Relaxed structures from a DFT study of H at the Σ7 (321)[-111] symmetric tilt grain boundary in fcc Cu

They can include metastable forms and reference structures, such as a clean host or a free molecule. Learned potentials proposed many of the starting structures, and made any amorphous part.

A slab (Cu199H), relaxed in r2SCAN with the first 32 atoms held:
200
Lattice="8.2576 -3.8621 0 8.2576 7.7243 0 0 0 36.37" pbc="T T F"
Cu 4.974 -0.899 16.291
Cu 11.168 -0.899 16.291
Cu 9.103 2.963 16.291
Cu 15.297 2.963 16.291
Cu 6.921 -2.365 17.173
Cu 4.856 1.497 17.173
Cu 11.05 1.497 17.173
Cu 8.985 5.359 17.173
Cu 0.884 0.216 17.443
Cu 7.078 0.216 17.443
Cu 5.014 4.078 17.443
Cu 11.207 4.078 17.443
Cu 2.869 -1.207 17.562
Cu 9.063 -1.207 17.562
Cu 6.998 2.655 17.562
Cu 13.192 2.655 17.562
Cu 5.237 -0.889 18.631
Cu 11.431 -0.889 18.631
Cu 9.366 2.973 18.631
Cu 15.559 2.973 18.631
Cu 3.312 0.571 19.028
Cu 9.506 0.571 19.028
Cu 7.441 4.433 19.028
Cu 13.635 4.433 19.028
Cu 9.502 -2.153 19.629
Cu 7.438 1.709 19.629
Cu 13.631 1.709 19.629
Cu 11.566 5.571 19.629
Cu 7.442 -0.772 19.793
Cu 5.377 3.09 19.793
Cu 11.571 3.09 19.793
Cu 9.506 6.952 19.793
Cu 9.111 -2.835 6.508
Cu 7.047 1.028 6.507
Cu 13.24 1.027 6.508
Cu 11.176 4.889 6.508
Cu 2.885 -0.368 6.901
Cu 9.078 -0.367 6.9
Cu 7.013 3.494 6.9
Cu 13.207 3.494 6.901
Cu 4.95 -1.739 7.31
Cu 2.885 2.123 7.31
Cu 9.078 2.123 7.31
Cu 7.014 5.985 7.31
Cu 7.003 -3.133 7.753
Cu 4.938 0.73 7.754
Cu 11.131 0.729 7.754
Cu 9.067 4.591 7.754
Cu 6.99 -0.684 8.22
Cu 4.925 3.178 8.222
Cu 11.118 3.178 8.222
Cu 9.054 7.04 8.222
Cu 9.06 -2.025 8.762
Cu 6.995 1.837 8.762
Cu 13.189 1.836 8.763
Cu 11.124 5.699 8.763
Cu 2.885 0.465 9.225
Cu 9.078 0.465 9.225
Cu 7.013 4.327 9.225
Cu 13.207 4.328 9.226
Cu 4.955 -0.914 9.695
Cu 11.148 -0.914 9.695
Cu 9.083 2.948 9.695
Cu 15.277 2.948 9.695
Cu 7.016 -2.298 10.171
Cu 4.952 1.564 10.172
Cu 11.145 1.565 10.172
Cu 9.08 5.427 10.172
Cu 0.827 0.171 10.642
Cu 7.021 0.171 10.641
Cu 4.956 4.033 10.643
Cu 11.149 4.033 10.643
Cu 2.895 -1.204 11.13
Cu 9.088 -1.204 11.129
Cu 7.024 2.658 11.129
Cu 13.217 2.658 11.13
Cu 2.895 1.282 11.598
Cu 9.089 1.282 11.597
Cu 7.024 5.144 11.597
Cu 13.217 5.145 11.597
Cu 4.959 -0.09 12.08
Cu 11.152 -0.09 12.081
Cu 9.087 3.772 12.08
Cu 15.281 3.772 12.08
Cu 7.03 -1.475 12.572
Cu 4.967 2.388 12.573
Cu 11.16 2.388 12.574
Cu 9.095 6.25 12.573
Cu 9.09 -2.873 13.033
Cu 7.025 0.989 13.032
Cu 13.219 0.989 13.033
Cu 11.154 4.851 13.034
Cu 2.896 -0.37 13.524
Cu 9.088 -0.37 13.522
Cu 7.024 3.493 13.523
Cu 13.218 3.493 13.523
Cu 4.97 -1.741 13.963
Cu 2.905 2.121 13.963
Cu 9.099 2.121 13.963
Cu 7.034 5.984 13.962
Cu 7.026 -3.115 14.481
Cu 4.961 0.746 14.481
Cu 11.154 0.746 14.482
Cu 9.09 4.609 14.482
Cu 7.051 -0.681 15.018
Cu 4.987 3.181 15.02
Cu 11.181 3.181 15.021
Cu 9.116 7.043 15.02
Cu 9.081 -2.074 15.37
Cu 7.016 1.787 15.37
Cu 13.21 1.788 15.37
Cu 11.145 5.649 15.371
Cu 2.907 0.52 15.899
Cu 9.1 0.519 15.897
Cu 7.035 4.382 15.898
Cu 13.229 4.382 15.898
Cu 7.444 -3.174 20.477
Cu 5.381 0.686 20.478
Cu 11.574 0.687 20.475
Cu 9.509 4.548 20.475
Cu 5.397 -1.773 20.979
Cu 3.333 2.089 20.98
Cu 9.527 2.088 20.98
Cu 7.461 5.953 20.978
Cu 3.299 -0.41 21.389
Cu 9.493 -0.411 21.39
Cu 7.427 3.449 21.391
Cu 13.619 3.451 21.384
Cu 1.249 0.927 21.915
Cu 7.445 0.928 21.919
Cu 5.377 4.788 21.916
Cu 11.571 4.788 21.917
Cu 7.452 -1.519 22.347
Cu 5.389 2.341 22.343
Cu 11.58 2.338 22.349
Cu 9.515 6.203 22.345
Cu 5.372 -0.14 22.867
Cu 11.565 -0.139 22.866
Cu 9.497 3.721 22.865
Cu 15.69 3.725 22.865
Cu 3.313 1.235 23.335
Cu 9.508 1.233 23.338
Cu 7.439 5.094 23.328
Cu 13.636 5.093 23.333
Cu 3.307 -1.25 23.791
Cu 9.5 -1.248 23.793
Cu 7.438 2.61 23.805
Cu 13.63 2.614 23.788
Cu 1.244 0.124 24.283
Cu 7.442 0.127 24.3
Cu 5.375 3.983 24.29
Cu 11.566 3.981 24.288
Cu 7.44 -2.343 24.766
Cu 5.378 1.516 24.755
Cu 11.567 1.511 24.767
Cu 9.5 5.372 24.759
Cu 5.374 -0.981 25.239
Cu 3.309 2.888 25.246
Cu 7.435 6.748 25.236
Cu 9.499 2.881 25.252
Cu 3.301 0.397 25.716
Cu 9.503 0.4 25.729
Cu 7.435 4.262 25.714
Cu 13.625 4.26 25.723
Cu 9.498 -2.072 26.188
Cu 7.438 1.785 26.224
Cu 13.621 1.785 26.181
Cu 11.557 5.647 26.185
Cu 7.437 -0.678 26.696
Cu 5.373 3.163 26.69
Cu 11.557 3.17 26.676
Cu 9.502 7.033 26.669
Cu 7.43 -3.175 27.126
Cu 5.354 0.686 27.106
Cu 11.548 0.693 27.142
Cu 9.499 4.548 27.133
Cu 5.343 -1.795 27.606
Cu 3.29 2.053 27.607
Cu 7.41 5.928 27.595
Cu 9.477 2.024 27.68
Cu 3.288 -0.458 28.141
Cu 7.421 3.422 28.121
Cu 13.6 3.401 28.137
Cu 9.477 -0.427 28.151
Cu 1.227 0.962 28.597
Cu 5.358 4.816 28.602
Cu 11.553 4.819 28.612
Cu 7.438 0.963 28.655
Cu 7.438 -1.545 29.03
Cu 11.543 2.336 29.02
Cu 5.4 2.342 29.115
Cu 9.497 6.225 29.053
Cu 11.595 -0.156 29.415
Cu 9.497 3.755 29.429
Cu 5.379 -0.14 29.476
Cu 15.685 3.718 29.46
Cu 7.459 5.122 29.85
Cu 3.304 1.251 29.863
Cu 13.656 5.113 29.856
H 6.33 1.177 29.993

A slab (Cu199H), relaxed in r2SCAN with the first 32 atoms held:
200
Lattice="8.2576 -3.8621 0 8.2576 7.7243 0 0 0 36.37" pbc="T T F"
Cu 4.974 -0.899 16.291
Cu 11.168 -0.899 16.291
Cu 9.103 2.963 16.291
Cu 15.297 2.963 16.291
Cu 6.921 -2.365 17.173
Cu 4.856 1.497 17.173
Cu 11.05 1.497 17.173
Cu 8.985 5.359 17.173
Cu 0.884 0.216 17.443
Cu 7.078 0.216 17.443
Cu 5.014 4.078 17.443
Cu 11.207 4.078 17.443
Cu 2.869 -1.207 17.562
Cu 9.063 -1.207 17.562
Cu 6.998 2.655 17.562
Cu 13.192 2.655 17.562
Cu 5.237 -0.889 18.631
Cu 11.431 -0.889 18.631
Cu 9.366 2.973 18.631
Cu 15.559 2.973 18.631
Cu 3.312 0.571 19.028
Cu 9.506 0.571 19.028
Cu 7.441 4.433 19.028
Cu 13.635 4.433 19.028
Cu 9.502 -2.153 19.629
Cu 7.438 1.709 19.629
Cu 13.631 1.709 19.629
Cu 11.566 5.571 19.629
Cu 7.442 -0.772 19.793
Cu 5.377 3.09 19.793
Cu 11.571 3.09 19.793
Cu 9.506 6.952 19.793
Cu 9.105 -2.828 6.509
Cu 7.041 1.034 6.508
Cu 13.234 1.033 6.508
Cu 11.17 4.895 6.509
Cu 2.879 -0.362 6.902
Cu 9.073 -0.362 6.901
Cu 7.008 3.501 6.9
Cu 13.201 3.5 6.901
Cu 4.944 -1.734 7.31
Cu 2.88 2.129 7.311
Cu 9.073 2.129 7.31
Cu 7.009 5.991 7.31
Cu 6.997 -3.127 7.754
Cu 4.933 0.735 7.754
Cu 11.126 0.735 7.755
Cu 9.061 4.597 7.754
Cu 6.984 -0.679 8.221
Cu 4.92 3.183 8.221
Cu 11.113 3.183 8.222
Cu 9.048 7.045 8.222
Cu 9.055 -2.02 8.763
Cu 6.991 1.842 8.762
Cu 13.184 1.842 8.763
Cu 11.119 5.704 8.763
Cu 2.88 0.471 9.226
Cu 9.074 0.471 9.226
Cu 7.009 4.333 9.226
Cu 13.202 4.333 9.226
Cu 4.95 -0.909 9.695
Cu 11.144 -0.909 9.696
Cu 9.079 2.953 9.696
Cu 15.272 2.953 9.695
Cu 7.012 -2.293 10.172
Cu 4.947 1.569 10.172
Cu 11.141 1.569 10.173
Cu 9.076 5.431 10.173
Cu 0.823 0.175 10.643
Cu 7.016 0.175 10.641
Cu 4.952 4.037 10.642
Cu 11.145 4.037 10.643
Cu 2.891 -1.2 11.13
Cu 9.085 -1.2 11.13
Cu 7.02 2.662 11.13
Cu 13.213 2.662 11.13
Cu 2.892 1.286 11.598
Cu 9.085 1.286 11.597
Cu 7.021 5.148 11.598
Cu 13.214 5.149 11.597
Cu 4.956 -0.087 12.081
Cu 11.149 -0.087 12.081
Cu 9.084 3.776 12.081
Cu 15.277 3.776 12.081
Cu 7.028 -1.471 12.573
Cu 4.963 2.391 12.573
Cu 11.157 2.391 12.574
Cu 9.092 6.253 12.574
Cu 9.087 -2.87 13.033
Cu 7.022 0.992 13.033
Cu 13.216 0.992 13.033
Cu 11.152 4.854 13.033
Cu 2.893 -0.367 13.524
Cu 9.087 -0.367 13.523
Cu 7.022 3.495 13.524
Cu 13.216 3.496 13.523
Cu 4.968 -1.739 13.963
Cu 2.903 2.123 13.963
Cu 9.097 2.123 13.963
Cu 7.032 5.986 13.963
Cu 7.024 -3.113 14.482
Cu 4.959 0.748 14.482
Cu 11.153 0.748 14.482
Cu 9.088 4.611 14.483
Cu 7.05 -0.679 15.019
Cu 4.986 3.183 15.019
Cu 11.179 3.183 15.02
Cu 9.115 7.045 15.02
Cu 9.08 -2.073 15.37
Cu 7.015 1.789 15.37
Cu 13.209 1.789 15.37
Cu 11.145 5.65 15.37
Cu 2.906 0.52 15.899
Cu 9.099 0.52 15.898
Cu 7.034 4.382 15.899
Cu 13.229 4.382 15.899
Cu 7.446 -3.174 20.475
Cu 5.382 0.686 20.478
Cu 11.574 0.686 20.476
Cu 9.51 4.548 20.478
Cu 5.399 -1.774 20.98
Cu 3.336 2.088 20.98
Cu 9.528 2.085 20.982
Cu 7.464 5.949 20.977
Cu 3.301 -0.413 21.387
Cu 9.496 -0.414 21.391
Cu 7.43 3.447 21.392
Cu 13.624 3.449 21.386
Cu 1.253 0.925 21.915
Cu 7.449 0.925 21.916
Cu 5.382 4.784 21.912
Cu 11.574 4.784 21.915
Cu 7.458 -1.522 22.348
Cu 5.394 2.337 22.347
Cu 11.584 2.336 22.348
Cu 9.52 6.201 22.35
Cu 5.377 -0.143 22.867
Cu 11.569 -0.143 22.864
Cu 9.501 3.716 22.865
Cu 15.698 3.719 22.861
Cu 3.32 1.23 23.333
Cu 9.514 1.226 23.344
Cu 7.448 5.093 23.33
Cu 13.64 5.09 23.332
Cu 3.315 -1.254 23.788
Cu 9.51 -1.252 23.798
Cu 7.445 2.605 23.802
Cu 13.637 2.606 23.785
Cu 1.256 0.123 24.292
Cu 7.451 0.123 24.29
Cu 5.383 3.98 24.282
Cu 11.573 3.977 24.286
Cu 7.449 -2.357 24.755
Cu 5.387 1.507 24.763
Cu 11.575 1.503 24.765
Cu 9.512 5.367 24.759
Cu 5.38 -0.983 25.24
Cu 3.319 2.881 25.241
Cu 9.511 2.874 25.248
Cu 7.444 6.746 25.238
Cu 3.32 0.394 25.721
Cu 13.637 4.249 25.714
Cu 7.445 4.253 25.709
Cu 9.511 0.389 25.75
Cu 9.501 -2.071 26.204
Cu 7.454 1.774 26.216
Cu 13.633 1.776 26.182
Cu 11.571 5.641 26.185
Cu 7.444 -0.702 26.655
Cu 5.384 3.166 26.665
Cu 11.573 3.164 26.669
Cu 9.511 7.025 26.667
Cu 7.442 -3.172 27.135
Cu 5.383 0.683 27.141
Cu 9.504 4.54 27.13
Cu 11.557 0.681 27.151
Cu 5.363 -1.813 27.599
Cu 3.284 2.057 27.598
Cu 7.424 5.912 27.59
Cu 9.503 2.04 27.659
Cu 3.289 -0.47 28.13
Cu 7.426 3.391 28.128
Cu 13.617 3.397 28.129
Cu 9.503 -0.426 28.224
Cu 1.245 0.933 28.599
Cu 7.449 0.946 28.637
Cu 5.383 4.816 28.599
Cu 11.563 4.805 28.605
Cu 5.404 2.325 29.049
Cu 11.565 2.328 29.016
Cu 7.446 -1.529 29.071
Cu 9.51 6.208 29.055
Cu 11.648 -0.163 29.436
Cu 9.51 3.74 29.428
Cu 5.35 -0.165 29.461
H 8.387 -0.182 29.527
Cu 15.697 3.705 29.452
Cu 3.354 1.243 29.846
Cu 7.476 5.105 29.848
Cu 13.671 5.092 29.853
